Relaxed structures: R-3m PtCoO2(0001) on P-6m2 InSe(0001)

9 cells of PtCoO2(0001) on 4 of InSe(0001), with [11-20] along [11-20]; the film is strained by −4.7% and −4.7% in the plane and +2.1% along its normal. The learned potential PET-MAD placed the film on the substrate, for up to three pairs of terminations. DFT then relaxed up to 6 Å on each side of the interface, with the rest of the substrate held and the rest of the film rigid, and the same atoms of each slab alone.

The interface (18 Co, 32 In, 36 O, 18 Pt and 32 Se atoms), relaxed in r2SCAN+rVV10:
136
Lattice="8.0519 0 0 -4.026 6.9732 0 0 0 57.6" pbc="T T F"
Se 0.005 0.007 7.231
Se 4.031 0.007 7.231
Se -2.008 3.493 7.231
Se 2.018 3.493 7.231
In 0.005 2.331 8.502
In 4.031 2.331 8.502
In -2.008 5.817 8.502
In 2.018 5.817 8.502
In 0 2.324 11.292
In 4.026 2.324 11.292
In -2.013 5.811 11.292
In 2.013 5.811 11.292
Se 0 0 12.559
Se 4.026 0 12.559
Se -2.013 3.487 12.559
Se 2.013 3.487 12.559
Se 2.013 1.162 15.681
Se 6.039 1.162 15.681
Se 0 4.649 15.681
Se 4.026 4.649 15.681
In 0 0 16.949
In 4.026 0 16.949
In -2.013 3.487 16.949
In 2.013 3.487 16.949
In 0 0 19.737
In 4.026 0 19.737
In -2.013 3.487 19.737
In 2.013 3.487 19.737
Se 2.013 1.162 21.005
Se 6.039 1.162 21.005
Se 0 4.649 21.005
Se 4.026 4.649 21.005
Se 0 0 24.127
Se 4.026 0 24.127
Se -2.013 3.487 24.127
Se 2.013 3.487 24.127
In 0 2.324 25.394
In 4.026 2.324 25.394
In -2.013 5.811 25.394
In 2.013 5.811 25.394
In 0 2.324 28.182
In 4.026 2.324 28.182
In -2.013 5.811 28.182
In 2.013 5.811 28.182
Se 0 0 29.45
Se 4.026 0 29.45
Se -2.013 3.487 29.45
Se 2.013 3.487 29.45
Se 2.013 1.162 32.572
Se 6.039 1.162 32.572
Se 0 4.649 32.572
Se 4.026 4.649 32.572
In 4.026 0.003 33.803
In -2.013 3.495 33.813
In 2.008 3.498 33.812
In 4.025 6.97 33.915
In 2.092 3.271 36.596
In 6.034 3.292 36.607
In 0.018 6.828 36.599
In 4.028 6.827 36.816
Se 0.046 4.459 37.876
Se 2.101 1.001 38.076
Se 5.98 1.018 38.103
Se 4.053 4.423 38.072
Pt 1.375 2.095 40.236
Pt 4.037 2.129 40.181
Pt 2.735 4.455 40.242
Pt 5.353 4.454 40.243
Pt -1.345 6.801 40.233
Pt 6.71 2.101 40.262
Pt 0.023 4.449 40.267
Pt 1.375 6.8 40.257
Pt 4.052 6.771 40.282
O 1.362 2.13 42.403
O 4.05 2.12 42.426
O 6.738 2.131 42.403
O 0.025 4.447 42.353
O 2.698 4.444 42.402
O 5.404 4.443 42.399
O -1.309 6.763 42.404
O 1.358 6.763 42.408
O 4.049 6.773 42.437
Co 2.71 1.347 43.414
Co 5.389 1.348 43.417
Co 0.025 1.352 43.421
Co -1.313 3.674 43.408
Co 1.363 3.672 43.408
Co 4.05 3.668 43.412
Co -2.654 5.993 43.418
Co 0.024 5.991 43.411
Co 2.704 5.993 43.421
O 1.365 0.57 44.449
O 4.05 0.564 44.446
O 0.025 2.902 44.448
O 2.703 2.9 44.444
O 5.399 2.901 44.444
O -1.313 5.217 44.446
O 1.363 5.217 44.448
O 4.051 5.222 44.447
O 6.737 0.571 44.45
Pt 1.371 0.572 46.459
Pt 4.055 0.572 46.459
Pt 6.739 0.572 46.459
Pt 0.029 2.896 46.459
Pt 2.713 2.896 46.459
Pt 5.397 2.896 46.459
Pt -1.313 5.221 46.459
Pt 1.371 5.221 46.459
Pt 4.055 5.221 46.459
O 1.376 0.574 48.431
O 4.06 0.574 48.431
O 6.744 0.574 48.431
O 0.034 2.898 48.431
O 2.718 2.898 48.431
O 5.402 2.898 48.431
O -1.308 5.222 48.431
O 1.376 5.222 48.431
O 4.06 5.222 48.431
Co 1.376 2.123 49.499
Co 4.06 2.123 49.499
Co 6.744 2.123 49.499
Co 0.034 4.448 49.499
Co 2.718 4.448 49.499
Co 5.402 4.448 49.499
Co -1.308 6.772 49.499
Co 1.376 6.772 49.499
Co 4.06 6.772 49.499
O 0.034 1.35 50.434
O 2.718 1.35 50.434
O 5.402 1.35 50.434
O -1.308 3.674 50.434
O 1.376 3.674 50.434
O 4.06 3.674 50.434
O -2.65 5.998 50.434
O 0.034 5.998 50.434
O 2.718 5.998 50.434

The strained slab of R-3m PtCoO2(0001) alone (18 Co, 36 O and 18 Pt atoms), relaxed in r2SCAN+rVV10:
72
Lattice="8.0519 0 0 -4.026 6.9732 0 0 0 24" pbc="T T F"
Pt 1.345 2.131 6.951
Pt 4.029 2.131 6.951
Pt 6.713 2.131 6.951
Pt 0.003 4.455 6.951
Pt 2.687 4.455 6.951
Pt 5.371 4.455 6.951
Pt -1.339 6.78 6.951
Pt 1.345 6.78 6.951
Pt 4.029 6.78 6.951
O 1.36 2.118 9.084
O 4.044 2.118 9.084
O 6.728 2.118 9.084
O 0.018 4.442 9.084
O 2.702 4.443 9.084
O 5.386 4.442 9.084
O -1.324 6.767 9.084
O 1.36 6.767 9.084
O 4.044 6.767 9.084
Co 0.018 1.343 10.097
Co 2.702 1.343 10.097
Co 5.386 1.343 10.097
Co -1.324 3.668 10.097
Co 1.36 3.668 10.097
Co 4.044 3.668 10.097
Co -2.666 5.992 10.097
Co 0.018 5.992 10.097
Co 2.702 5.992 10.097
O 1.359 0.568 11.134
O 4.043 0.569 11.134
O 6.727 0.569 11.134
O 0.018 2.893 11.134
O 2.701 2.893 11.134
O 5.385 2.893 11.134
O -1.325 5.217 11.134
O 1.359 5.217 11.134
O 4.043 5.217 11.134
Pt 1.361 0.568 13.149
Pt 4.045 0.568 13.149
Pt 6.729 0.568 13.149
Pt 0.019 2.892 13.149
Pt 2.703 2.892 13.149
Pt 5.387 2.892 13.149
Pt -1.323 5.217 13.149
Pt 1.361 5.217 13.149
Pt 4.045 5.217 13.149
O 1.366 0.57 15.121
O 4.05 0.57 15.121
O 6.734 0.57 15.121
O 0.024 2.894 15.121
O 2.708 2.894 15.121
O 5.392 2.894 15.121
O -1.318 5.219 15.121
O 1.366 5.219 15.121
O 4.05 5.219 15.121
Co 1.367 2.12 16.189
Co 4.051 2.12 16.189
Co 6.734 2.12 16.189
Co 0.025 4.444 16.189
Co 2.709 4.444 16.189
Co 5.393 4.444 16.189
Co -1.317 6.769 16.189
Co 1.367 6.769 16.189
Co 4.051 6.769 16.189
O 0.024 1.346 17.123
O 2.708 1.346 17.123
O 5.392 1.346 17.123
O -1.318 3.67 17.123
O 1.366 3.67 17.123
O 4.05 3.67 17.123
O -2.66 5.995 17.123
O 0.024 5.995 17.123
O 2.708 5.995 17.123

The interface (18 Co, 32 In, 36 O, 18 Pt and 32 Se atoms), relaxed in r2SCAN+rVV10:
136
Lattice="8.0519 0 0 -4.026 6.9732 0 0 0 57.6" pbc="T T F"
Se 0.005 0.007 6.955
Se 4.031 0.007 6.955
Se -2.008 3.493 6.955
Se 2.018 3.493 6.955
In 0.005 2.331 8.227
In 4.031 2.331 8.227
In -2.008 5.817 8.227
In 2.018 5.817 8.227
In 0 2.324 11.016
In 4.026 2.324 11.016
In -2.013 5.811 11.016
In 2.013 5.811 11.016
Se 0 0 12.284
Se 4.026 0 12.284
Se -2.013 3.487 12.284
Se 2.013 3.487 12.284
Se 2.013 1.162 15.406
Se 6.039 1.162 15.406
Se 0 4.649 15.406
Se 4.026 4.649 15.406
In 0 0 16.674
In 4.026 0 16.674
In -2.013 3.487 16.674
In 2.013 3.487 16.674
In 0 0 19.461
In 4.026 0 19.461
In -2.013 3.487 19.461
In 2.013 3.487 19.461
Se 2.013 1.162 20.729
Se 6.039 1.162 20.729
Se 0 4.649 20.729
Se 4.026 4.649 20.729
Se 0 0 23.851
Se 4.026 0 23.851
Se -2.013 3.487 23.851
Se 2.013 3.487 23.851
In 0 2.324 25.119
In 4.026 2.324 25.119
In -2.013 5.811 25.119
In 2.013 5.811 25.119
In 0 2.324 27.907
In 4.026 2.324 27.907
In -2.013 5.811 27.907
In 2.013 5.811 27.907
Se 0 0 29.174
Se 4.026 0 29.174
Se -2.013 3.487 29.174
Se 2.013 3.487 29.174
Se 2.013 1.162 32.296
Se 6.039 1.162 32.296
Se 0 4.649 32.296
Se 4.026 4.649 32.296
In 4.024 0.001 33.574
In 8.05 0.001 33.57
In 2.011 3.488 33.57
In 6.037 3.488 33.572
In 2.016 3.488 36.372
In 6.033 3.486 36.376
In -0.001 6.97 36.381
In 4.023 6.965 36.372
Se 2.008 1.162 37.598
Se 6.045 1.16 37.601
Se 0.002 4.64 37.601
Se 4.025 4.646 37.609
O -0.088 0.823 40.303
O 2.597 0.823 40.342
O 5.278 0.822 40.336
O -1.431 3.148 40.302
O 1.254 3.147 40.303
O 3.937 3.147 40.312
O -2.772 5.473 40.312
O -0.088 5.474 40.336
O 2.595 5.472 40.308
Co 1.248 0.048 41.276
Co 3.938 0.048 41.284
Co 6.627 0.047 41.274
Co -0.089 2.373 41.264
Co 2.593 2.378 41.276
Co 5.282 2.377 41.274
Co -1.433 4.693 41.274
Co 1.257 4.693 41.274
Co 3.937 4.697 41.276
O 1.251 1.599 42.337
O 3.939 1.602 42.34
O 6.625 1.599 42.336
O -0.087 3.919 42.336
O 2.597 3.923 42.339
O 5.28 3.922 42.339
O -1.433 6.244 42.34
O 1.258 6.244 42.34
O 3.938 6.245 42.339
Pt 1.255 1.597 44.324
Pt 3.94 1.597 44.327
Pt 6.625 1.597 44.324
Pt -0.086 3.92 44.324
Pt 2.598 3.921 44.326
Pt 5.282 3.92 44.326
Pt -1.428 6.245 44.327
Pt 1.256 6.245 44.326
Pt 3.94 6.245 44.326
O 1.257 1.595 46.338
O 3.941 1.595 46.338
O 6.625 1.595 46.338
O -0.085 3.92 46.338
O 2.599 3.92 46.338
O 5.283 3.92 46.338
O -1.427 6.244 46.338
O 1.257 6.244 46.338
O 3.941 6.244 46.338
Co -0.086 0.82 47.376
Co 2.598 0.82 47.376
Co 5.282 0.82 47.376
Co -1.428 3.144 47.376
Co 1.256 3.144 47.376
Co 3.94 3.144 47.376
Co -2.77 5.469 47.376
Co -0.086 5.469 47.376
Co 2.598 5.469 47.376
O 1.257 0.046 48.359
O 3.941 0.046 48.359
O 6.625 0.046 48.359
O -0.085 2.37 48.359
O 2.599 2.37 48.359
O 5.283 2.37 48.359
O -1.427 4.695 48.359
O 1.257 4.695 48.359
O 3.941 4.695 48.359
Pt 1.26 0.075 50.614
Pt 3.944 0.075 50.614
Pt 6.628 0.075 50.614
Pt -0.082 2.399 50.614
Pt 2.602 2.399 50.614
Pt 5.286 2.399 50.614
Pt -1.424 4.723 50.614
Pt 1.26 4.723 50.614
Pt 3.944 4.723 50.614

The strained slab of R-3m PtCoO2(0001) alone (18 Co, 36 O and 18 Pt atoms), relaxed in r2SCAN+rVV10:
72
Lattice="8.0519 0 0 -4.026 6.9732 0 0 0 24" pbc="T T F"
O -0.09 0.822 6.845
O 2.594 0.822 6.845
O 5.278 0.822 6.845
O -1.432 3.147 6.845
O 1.252 3.147 6.845
O 3.936 3.147 6.845
O -2.774 5.471 6.845
O -0.09 5.471 6.845
O 2.594 5.471 6.845
Co 1.252 0.047 7.786
Co 3.936 0.047 7.786
Co 6.62 0.047 7.786
Co -0.09 2.372 7.786
Co 2.594 2.372 7.786
Co 5.278 2.372 7.786
Co -1.432 4.696 7.786
Co 1.252 4.696 7.786
Co 3.936 4.696 7.786
O 1.253 1.596 8.857
O 3.937 1.596 8.857
O 6.621 1.596 8.857
O -0.089 3.921 8.857
O 2.595 3.92 8.857
O 5.279 3.921 8.857
O -1.431 6.245 8.857
O 1.253 6.245 8.857
O 3.937 6.245 8.857
Pt 1.253 1.595 10.841
Pt 3.937 1.595 10.841
Pt 6.621 1.595 10.841
Pt -0.089 3.919 10.841
Pt 2.595 3.919 10.841
Pt 5.279 3.919 10.841
Pt -1.431 6.244 10.841
Pt 1.253 6.244 10.841
Pt 3.937 6.244 10.841
O 1.253 1.592 12.852
O 3.937 1.592 12.852
O 6.621 1.592 12.852
O -0.089 3.917 12.852
O 2.595 3.917 12.852
O 5.279 3.917 12.852
O -1.431 6.241 12.852
O 1.253 6.241 12.852
O 3.937 6.241 12.852
Co -0.09 0.817 13.89
Co 2.594 0.817 13.89
Co 5.278 0.817 13.89
Co -1.432 3.141 13.89
Co 1.252 3.141 13.89
Co 3.936 3.141 13.89
Co -2.774 5.466 13.89
Co -0.09 5.466 13.89
Co 2.594 5.466 13.89
O 1.253 0.043 14.873
O 3.936 0.043 14.873
O 6.62 0.043 14.873
O -0.089 2.368 14.873
O 2.595 2.368 14.873
O 5.279 2.368 14.873
O -1.431 4.692 14.873
O 1.253 4.692 14.873
O 3.936 4.692 14.873
Pt 1.256 0.072 17.128
Pt 3.94 0.072 17.128
Pt 6.624 0.072 17.128
Pt -0.086 2.396 17.128
Pt 2.598 2.396 17.128
Pt 5.282 2.396 17.128
Pt -1.428 4.721 17.128
Pt 1.256 4.721 17.128
Pt 3.94 4.721 17.128
